Relaxed structures: GaAs0.625Sb0.375/In0.5Al0.5As on In0.375Al0.625As(001)

Each layer is strained to the substrate's lattice, and an alloy is one quasirandom cell.

A superlattice of the two layers (Al12As41Ga24In12Sb7), relaxed in r2SCAN:
96
Lattice="8.235 0 0 0 8.235 0 0 0 35.2142" pbc="T T T"
Ga 8.222 0.006 0.748
Ga 8.221 4.108 0.789
Ga 4.131 8.218 0.793
Ga 4.131 4.135 0.852
As 2.041 8.227 2.136
As 6.196 0.01 2.166
As 2.036 4.122 2.196
As 6.2 4.106 2.228
Ga 1.978 6.2 3.544
Ga 2.05 2.031 3.571
Ga 6.185 2.032 3.603
Ga 6.259 6.201 3.551
As 0.008 2.024 4.985
As 4.111 2.008 4.985
As 0.003 6.217 4.999
Sb 4.117 6.204 5.049
Ga 0.003 4.117 6.3
Ga 4.115 3.984 6.414
Ga 0.003 0.013 6.464
Ga 4.116 0.111 6.573
As 2.024 0.047 7.93
As 6.212 0.048 7.927
Sb 2.022 4.086 7.938
Sb 6.213 4.084 7.934
Ga 2.056 6.287 9.361
Ga 6.18 6.286 9.361
Ga 1.947 1.962 9.477
Ga 6.288 1.962 9.477
As 0.001 2.01 10.97
Sb 4.117 2.008 10.955
Sb 0.002 6.209 10.96
Sb 4.116 6.226 10.958
Ga 0.002 4.005 12.42
Ga 0.002 0.098 12.499
Ga 4.115 4.109 12.49
Ga 4.115 0.007 12.61
As 6.194 4.077 13.843
As 2.021 0.036 13.941
As 6.214 0.031 13.928
As 2.041 4.074 13.857
Ga 1.963 6.148 15.221
Ga 6.27 6.147 15.212
Ga 6.17 2.079 15.331
Ga 2.066 2.08 15.361
As 8.217 2.15 16.715
As 8.23 6.077 16.675
Sb 4.12 6.172 16.703
As 4.138 2.064 16.777
Al 4.137 0.078 18.241
Al 4.134 4.04 18.238
Al 8.215 4.124 18.17
In 8.211 8.22 18.2
As 2.042 4.101 19.534
As 6.188 4.192 19.616
As 2.157 0.02 19.656
As 6.072 8.16 19.739
Al 6.142 6.14 21.148
In 2.078 2.1 21.22
In 6.161 2.096 21.214
In 2.1 6.139 21.181
As 8.122 6.172 22.593
As 4.241 6.06 22.712
As 0.001 2.056 22.77
As 4.121 2.166 22.849
Al 4.153 4.154 24.265
In 8.195 4.167 24.28
In 4.154 8.193 24.262
In 8.193 8.179 24.278
As 2.169 4.238 25.705
As 6.058 4.124 25.821
As 2.061 8.125 25.821
As 6.168 8.234 25.937
In 2.099 2.098 27.243
Al 6.141 2.094 27.248
Al 2.096 6.143 27.24
Al 6.142 6.146 27.245
As 0 6.056 28.558
As 8.127 2.173 28.672
As 4.121 6.174 28.681
As 4.233 2.06 28.798
Al 4.15 4.155 30.122
Al 8.2 4.154 30.11
Al 4.153 8.197 30.124
In 8.197 8.197 30.089
As 2.056 4.129 31.422
As 2.151 8.228 31.515
As 6.175 4.244 31.552
As 6.079 8.115 31.644
In 2.09 2.089 33.058
In 6.148 2.086 33.062
In 2.072 6.15 33.09
Al 6.163 6.153 33.122
As 0.002 2.069 34.62
As 4.205 6.15 34.625
As 8.147 6.163 34.591
As 4.118 2.082 34.701
